Relaxed structures from a DFT study of SiICH3 adsorbed on Si-terminated PtSi(011) (axes b < a < c)

They can include metastable forms and reference structures, such as a clean host or a free molecule. Learned potentials proposed many of the starting structures, and made any amorphous part.

A slab (CH3IPt48Si49), relaxed in rev-vdW-DF2 with the first 48 atoms held:
102
Lattice="13.2958 0 0 -5.9615 11.8844 0 0 0 25" pbc="T T F"
Si 6.135 1.099 6
Si 12.101 1.52 6
Si 1.321 4.07 6
Si 7.286 4.491 6
Si -3.494 7.041 6
Si 2.472 7.462 6
Si 4.988 10.012 6
Si -2.342 10.433 6
Pt 3.877 0.831 6.859
Pt 8.06 2.352 6.859
Pt -0.938 3.802 6.859
Pt 3.245 5.323 6.859
Pt 7.544 6.773 6.859
Pt -1.569 8.294 6.859
Pt 2.729 9.744 6.859
Pt 6.912 11.265 6.859
Pt 10.164 0.376 7.21
Pt 1.167 1.826 7.21
Pt 5.35 3.347 7.21
Pt 9.648 4.797 7.21
Pt 0.535 6.318 7.21
Pt 4.834 7.768 7.21
Pt -4.279 9.289 7.21
Pt 0.019 10.739 7.21
Si 7.906 0.108 8.069
Si 10.422 2.658 8.069
Si 3.091 3.079 8.069
Si 5.607 5.629 8.069
Si -1.723 6.051 8.069
Si 0.793 8.601 8.069
Si 6.758 9.022 8.069
Si -4.021 11.572 8.069
Si 4.608 0.151 9.099
Si 7.124 2.701 9.099
Si -0.206 3.122 9.099
Si 2.31 5.672 9.099
Si 8.275 6.093 9.099
Si -2.505 8.643 9.099
Si 3.461 9.065 9.099
Si 5.977 11.615 9.099
Pt 0.567 0.984 9.958
Pt 4.866 2.433 9.958
Pt 9.049 3.955 9.958
Pt 0.051 5.405 9.958
Pt 4.234 6.926 9.958
Pt 8.533 8.376 9.958
Pt -0.58 9.897 9.958
Pt 3.719 11.347 9.958
Pt -2.684 6.447 10.227
Pt 6.955 0.474 10.269
Pt 11.165 1.952 10.259
Pt 2.143 3.441 10.256
Pt 6.357 4.934 10.259
Pt 1.542 7.901 10.294
Pt 5.806 9.389 10.267
Pt -3.269 10.88 10.266
Si -1.953 4.278 11.02
Si 2.856 1.297 11.111
Si 4.127 4.611 11.126
Si 6.502 7.242 11.111
Si -0.684 7.582 11.133
Si 1.696 10.214 11.131
Si 7.798 10.548 11.124
Si 8.936 1.633 11.161
Si -0.436 1.172 12.262
Si 5.561 1.654 12.3
Si 8.025 4.187 12.305
Si 0.715 4.611 12.293
Si 3.187 7.166 12.308
Si 9.193 7.606 12.269
Si -1.56 10.139 12.296
Si 4.36 10.561 12.302
Pt 10.023 5.404 12.873
Pt 1.546 2.407 13.013
Pt -1.223 3.341 13.045
Pt 5.189 8.373 13.039
Pt -3.895 9.893 13.049
Pt 10.511 0.963 13.1
Pt 5.715 3.956 13.065
Pt 0.411 11.37 13.058
Pt 3.587 0.421 13.192
Pt 3.012 4.871 13.208
Pt 7.23 6.376 13.184
Pt 0.864 6.861 13.173
Pt -1.78 7.853 13.213
Pt 2.398 9.323 13.219
Pt 6.681 10.803 13.206
Pt 7.871 1.951 13.298
Si 1.304 0.159 14.158
Si 3.8 2.708 14.155
Si 9.889 3.242 14.169
Si -1.16 5.609 14.159
Si 4.95 6.126 14.162
Si 7.478 8.657 14.157
Si 0.127 9.098 14.185
Si 2.668 11.624 14.178
Si 11.002 4.432 15.945
H -0.658 2.717 16.661
C -1.316 3.421 17.193
I 9.549 6.035 17.197
H 11.298 2.857 17.846
H -0.702 4.088 17.816

A slab (CH3IPt48Si49), relaxed in rev-vdW-DF2 with the first 48 atoms held:
102
Lattice="13.2958 0 0 -5.9615 11.8844 0 0 0 25" pbc="T T F"
Si 6.135 1.099 6
Si 12.101 1.52 6
Si 1.321 4.07 6
Si 7.286 4.491 6
Si -3.494 7.041 6
Si 2.472 7.462 6
Si 4.988 10.012 6
Si -2.342 10.433 6
Pt 3.877 0.831 6.859
Pt 8.06 2.352 6.859
Pt -0.938 3.802 6.859
Pt 3.245 5.323 6.859
Pt 7.544 6.773 6.859
Pt -1.569 8.294 6.859
Pt 2.729 9.744 6.859
Pt 6.912 11.265 6.859
Pt 10.164 0.376 7.21
Pt 1.167 1.826 7.21
Pt 5.35 3.347 7.21
Pt 9.648 4.797 7.21
Pt 0.535 6.318 7.21
Pt 4.834 7.768 7.21
Pt -4.279 9.289 7.21
Pt 0.019 10.739 7.21
Si 7.906 0.108 8.069
Si 10.422 2.658 8.069
Si 3.091 3.079 8.069
Si 5.607 5.629 8.069
Si -1.723 6.051 8.069
Si 0.793 8.601 8.069
Si 6.758 9.022 8.069
Si -4.021 11.572 8.069
Si 4.608 0.151 9.099
Si 7.124 2.701 9.099
Si -0.206 3.122 9.099
Si 2.31 5.672 9.099
Si 8.275 6.093 9.099
Si -2.505 8.643 9.099
Si 3.461 9.065 9.099
Si 5.977 11.615 9.099
Pt 0.567 0.984 9.958
Pt 4.866 2.433 9.958
Pt 9.049 3.955 9.958
Pt 0.051 5.405 9.958
Pt 4.234 6.926 9.958
Pt 8.533 8.376 9.958
Pt -0.58 9.897 9.958
Pt 3.719 11.347 9.958
Pt 6.953 0.475 10.267
Pt 11.175 1.97 10.265
Pt 2.134 3.44 10.251
Pt 6.353 4.939 10.266
Pt -2.675 6.416 10.257
Pt 1.544 7.909 10.261
Pt 5.802 9.389 10.275
Pt -3.271 10.879 10.281
Si 2.843 1.303 11.129
Si 8.946 1.633 11.127
Si -1.965 4.273 11.117
Si 4.109 4.611 11.116
Si 6.549 7.244 11.107
Si -0.689 7.584 11.124
Si 1.689 10.215 11.122
Si 7.789 10.565 11.124
Si -0.423 1.254 12.276
Si 5.516 1.623 12.294
Si 8.053 4.153 12.278
Si 0.719 4.636 12.295
Si 3.209 7.199 12.27
Si 9.183 7.582 12.279
Si -1.597 10.136 12.292
Si 4.387 10.562 12.271
Pt 10.544 0.98 13.043
Pt 1.553 2.461 13.04
Pt 5.696 3.922 13.03
Pt 10.039 5.386 13.01
Pt 5.239 8.377 13.04
Pt 0.394 11.332 13.044
Pt 0.899 6.942 13.056
Pt -3.941 9.87 13.08
Pt 3.553 0.406 13.207
Pt 7.828 1.884 13.206
Pt -1.233 3.402 13.202
Pt 3.024 4.903 13.232
Pt 7.284 6.292 13.24
Pt -1.805 7.851 13.206
Pt 2.437 9.355 13.203
Pt 6.687 10.885 13.217
Si 4.973 6.147 14.029
Si 1.294 0.218 14.191
Si 3.801 2.706 14.174
Si 9.777 3.126 14.164
Si -1.002 5.693 14.167
Si 7.431 8.802 14.211
Si 0.14 9.096 14.172
Si 2.68 11.637 14.178
Si 7.67 6.901 15.531
H -3.304 6.723 16.282
C 9.027 6.464 16.744
I 5.438 6.581 16.815
H 9.013 5.382 16.946
H 8.912 7.014 17.689

A slab (CH3IPt48Si49), relaxed in rev-vdW-DF2 with the first 48 atoms held:
102
Lattice="13.2958 0 0 -5.9615 11.8844 0 0 0 25" pbc="T T F"
Si 6.135 1.099 6
Si 12.101 1.52 6
Si 1.321 4.07 6
Si 7.286 4.491 6
Si -3.494 7.041 6
Si 2.472 7.462 6
Si 4.988 10.012 6
Si -2.342 10.433 6
Pt 3.877 0.831 6.859
Pt 8.06 2.352 6.859
Pt -0.938 3.802 6.859
Pt 3.245 5.323 6.859
Pt 7.544 6.773 6.859
Pt -1.569 8.294 6.859
Pt 2.729 9.744 6.859
Pt 6.912 11.265 6.859
Pt 10.164 0.376 7.21
Pt 1.167 1.826 7.21
Pt 5.35 3.347 7.21
Pt 9.648 4.797 7.21
Pt 0.535 6.318 7.21
Pt 4.834 7.768 7.21
Pt -4.279 9.289 7.21
Pt 0.019 10.739 7.21
Si 7.906 0.108 8.069
Si 10.422 2.658 8.069
Si 3.091 3.079 8.069
Si 5.607 5.629 8.069
Si -1.723 6.051 8.069
Si 0.793 8.601 8.069
Si 6.758 9.022 8.069
Si -4.021 11.572 8.069
Si 4.608 0.151 9.099
Si 7.124 2.701 9.099
Si -0.206 3.122 9.099
Si 2.31 5.672 9.099
Si 8.275 6.093 9.099
Si -2.505 8.643 9.099
Si 3.461 9.065 9.099
Si 5.977 11.615 9.099
Pt 0.567 0.984 9.958
Pt 4.866 2.433 9.958
Pt 9.049 3.955 9.958
Pt 0.051 5.405 9.958
Pt 4.234 6.926 9.958
Pt 8.533 8.376 9.958
Pt -0.58 9.897 9.958
Pt 3.719 11.347 9.958
Pt 6.935 0.46 10.336
Pt 11.167 1.962 10.271
Pt 2.138 3.452 10.268
Pt 6.361 4.943 10.27
Pt -2.676 6.415 10.258
Pt 1.544 7.901 10.271
Pt 5.81 9.383 10.261
Pt -3.266 10.879 10.256
Si 2.834 1.304 11.104
Si 8.934 1.658 11.121
Si -1.967 4.272 11.122
Si 4.131 4.612 11.124
Si 6.521 7.242 11.122
Si -0.694 7.585 11.112
Si 1.731 10.201 11.071
Si 7.804 10.551 11.122
Si -0.431 1.223 12.292
Si 5.519 1.706 12.268
Si 8.064 4.233 12.294
Si 0.705 4.607 12.283
Si 3.249 7.164 12.266
Si 9.213 7.611 12.293
Si -1.559 10.158 12.294
Si 4.428 10.537 12.26
Pt 1.536 2.445 13.043
Pt 10.05 5.441 13.035
Pt 5.224 8.367 13.044
Pt 10.539 0.964 13.067
Pt 5.728 3.988 13.056
Pt 0.922 6.882 13.075
Pt -3.882 9.902 13.058
Pt 3.551 0.46 13.186
Pt 7.855 1.976 13.208
Pt -1.249 3.387 13.203
Pt 3.02 4.893 13.203
Pt 7.258 6.387 13.21
Pt -1.75 7.871 13.226
Pt 2.424 9.34 13.161
Pt 6.71 10.808 13.209
Pt 0.355 11.474 13.154
Si 2.678 11.626 14.011
Si 1.286 0.192 14.168
Si 3.812 2.749 14.173
Si 9.791 3.182 14.196
Si -1.006 5.667 14.181
Si 4.966 6.131 14.174
Si 7.504 8.666 14.185
Si 0.247 8.935 14.215
Si -0.074 10.876 15.439
H -2.41 10.962 16.207
C -1.457 11.322 16.622
H 4.447 0.53 16.745
I 2.078 11.351 16.813
H -1.278 10.852 17.6

A slab (CH3IPt48Si49), relaxed in rev-vdW-DF2 with the first 48 atoms held:
102
Lattice="13.2958 0 0 -5.9615 11.8844 0 0 0 25" pbc="T T F"
Si 6.135 1.099 6
Si 12.101 1.52 6
Si 1.321 4.07 6
Si 7.286 4.491 6
Si -3.494 7.041 6
Si 2.472 7.462 6
Si 4.988 10.012 6
Si -2.342 10.433 6
Pt 3.877 0.831 6.859
Pt 8.06 2.352 6.859
Pt -0.938 3.802 6.859
Pt 3.245 5.323 6.859
Pt 7.544 6.773 6.859
Pt -1.569 8.294 6.859
Pt 2.729 9.744 6.859
Pt 6.912 11.265 6.859
Pt 10.164 0.376 7.21
Pt 1.167 1.826 7.21
Pt 5.35 3.347 7.21
Pt 9.648 4.797 7.21
Pt 0.535 6.318 7.21
Pt 4.834 7.768 7.21
Pt -4.279 9.289 7.21
Pt 0.019 10.739 7.21
Si 7.906 0.108 8.069
Si 10.422 2.658 8.069
Si 3.091 3.079 8.069
Si 5.607 5.629 8.069
Si -1.723 6.051 8.069
Si 0.793 8.601 8.069
Si 6.758 9.022 8.069
Si -4.021 11.572 8.069
Si 4.608 0.151 9.099
Si 7.124 2.701 9.099
Si -0.206 3.122 9.099
Si 2.31 5.672 9.099
Si 8.275 6.093 9.099
Si -2.505 8.643 9.099
Si 3.461 9.065 9.099
Si 5.977 11.615 9.099
Pt 0.567 0.984 9.958
Pt 4.866 2.433 9.958
Pt 9.049 3.955 9.958
Pt 0.051 5.405 9.958
Pt 4.234 6.926 9.958
Pt 8.533 8.376 9.958
Pt -0.58 9.897 9.958
Pt 3.719 11.347 9.958
Pt 5.794 9.417 10.236
Pt 6.953 0.477 10.267
Pt 11.175 1.966 10.265
Pt 2.141 3.446 10.269
Pt 6.35 4.92 10.253
Pt -2.669 6.412 10.255
Pt 1.544 7.906 10.259
Pt -3.273 10.873 10.294
Si 6.522 7.25 11.017
Si 2.844 1.301 11.13
Si 8.946 1.634 11.126
Si -1.957 4.267 11.111
Si -0.685 7.581 11.125
Si 1.689 10.214 11.112
Si 7.796 10.553 11.133
Si 4.122 4.604 11.16
Si -0.408 1.229 12.297
Si 5.513 1.646 12.302
Si 8.05 4.141 12.264
Si 0.75 4.626 12.302
Si 3.22 7.161 12.305
Si 9.206 7.583 12.287
Si -1.62 10.137 12.305
Si 4.382 10.58 12.269
Pt 5.212 8.384 12.904
Pt 10.554 0.98 13.05
Pt 10.033 5.381 13.009
Pt 7.262 6.316 13.028
Pt 0.382 11.343 13.037
Pt 1.565 2.458 13.059
Pt 5.7 3.937 13.09
Pt 0.908 6.927 13.067
Pt 3.551 0.409 13.217
Pt 7.835 1.888 13.212
Pt -1.223 3.394 13.194
Pt -1.795 7.843 13.208
Pt 2.424 9.348 13.185
Pt -3.945 9.834 13.165
Pt 6.705 10.83 13.218
Pt 3.06 4.923 13.299
Si 7.348 8.584 14.145
Si 1.282 0.186 14.187
Si 3.822 2.71 14.176
Si 9.786 3.136 14.155
Si -1.014 5.68 14.157
Si 5.083 6.205 14.17
Si 0.143 9.098 14.162
Si 2.666 11.627 14.166
Si 6.209 7.411 15.93
H 4.572 9.177 16.496
C 5.212 8.506 17.089
I 7.648 5.895 17.292
H 4.58 7.883 17.74
H 5.885 9.108 17.718

A slab (CH3IPt48Si49), relaxed in rev-vdW-DF2 with the first 48 atoms held:
102
Lattice="13.2958 0 0 -5.9615 11.8844 0 0 0 25" pbc="T T F"
Si 6.135 1.099 6
Si 12.101 1.52 6
Si 1.321 4.07 6
Si 7.286 4.491 6
Si -3.494 7.041 6
Si 2.472 7.462 6
Si 4.988 10.012 6
Si -2.342 10.433 6
Pt 3.877 0.831 6.859
Pt 8.06 2.352 6.859
Pt -0.938 3.802 6.859
Pt 3.245 5.323 6.859
Pt 7.544 6.773 6.859
Pt -1.569 8.294 6.859
Pt 2.729 9.744 6.859
Pt 6.912 11.265 6.859
Pt 10.164 0.376 7.21
Pt 1.167 1.826 7.21
Pt 5.35 3.347 7.21
Pt 9.648 4.797 7.21
Pt 0.535 6.318 7.21
Pt 4.834 7.768 7.21
Pt -4.279 9.289 7.21
Pt 0.019 10.739 7.21
Si 7.906 0.108 8.069
Si 10.422 2.658 8.069
Si 3.091 3.079 8.069
Si 5.607 5.629 8.069
Si -1.723 6.051 8.069
Si 0.793 8.601 8.069
Si 6.758 9.022 8.069
Si -4.021 11.572 8.069
Si 4.608 0.151 9.099
Si 7.124 2.701 9.099
Si -0.206 3.122 9.099
Si 2.31 5.672 9.099
Si 8.275 6.093 9.099
Si -2.505 8.643 9.099
Si 3.461 9.065 9.099
Si 5.977 11.615 9.099
Pt 0.567 0.984 9.958
Pt 4.866 2.433 9.958
Pt 9.049 3.955 9.958
Pt 0.051 5.405 9.958
Pt 4.234 6.926 9.958
Pt 8.533 8.376 9.958
Pt -0.58 9.897 9.958
Pt 3.719 11.347 9.958
Pt 11.176 1.981 10.222
Pt 6.949 0.478 10.284
Pt 2.146 3.439 10.277
Pt 6.363 4.934 10.256
Pt -2.676 6.418 10.268
Pt 1.546 7.915 10.262
Pt 5.822 9.389 10.286
Pt -3.279 10.884 10.262
Si 2.864 1.292 11.12
Si 8.923 1.671 11.11
Si -1.957 4.274 11.111
Si 4.145 4.597 11.131
Si 6.538 7.232 11.123
Si -0.682 7.58 11.123
Si 1.676 10.216 11.125
Si 7.781 10.568 11.225
Si 4.423 10.509 12.206
Si -0.374 1.188 12.28
Si 5.594 1.614 12.306
Si 8.067 4.182 12.308
Si 0.757 4.6 12.293
Si 3.251 7.132 12.282
Si 9.221 7.587 12.293
Si -1.55 10.132 12.303
Pt 10.591 0.983 12.857
Pt 5.762 3.927 13.042
Pt 0.935 6.915 13.027
Pt 5.226 8.337 13.013
Pt -3.917 9.913 13.038
Pt 1.583 2.4 13.064
Pt 10.051 5.389 13.058
Pt 0.436 11.303 13.129
Pt 3.631 0.42 13.2
Pt -1.195 3.397 13.173
Pt 3.052 4.842 13.216
Pt 7.276 6.367 13.213
Pt -1.776 7.838 13.206
Pt 2.462 9.322 13.176
Pt 7.907 1.871 13.271
Pt 6.613 10.826 13.534
Si 9.841 3.106 14.12
Si 2.804 11.601 14.149
Si 1.34 0.183 14.179
Si 3.868 2.705 14.205
Si -0.963 5.686 14.174
Si 4.991 6.098 14.159
Si 7.539 8.638 14.228
Si 0.18 9.051 14.168
Si 4.929 11.225 15.311
H 4.513 8.916 16.111
C 4.806 9.854 16.607
I 11.281 1.388 16.765
H 5.786 9.716 17.09
H 4.059 10.119 17.37
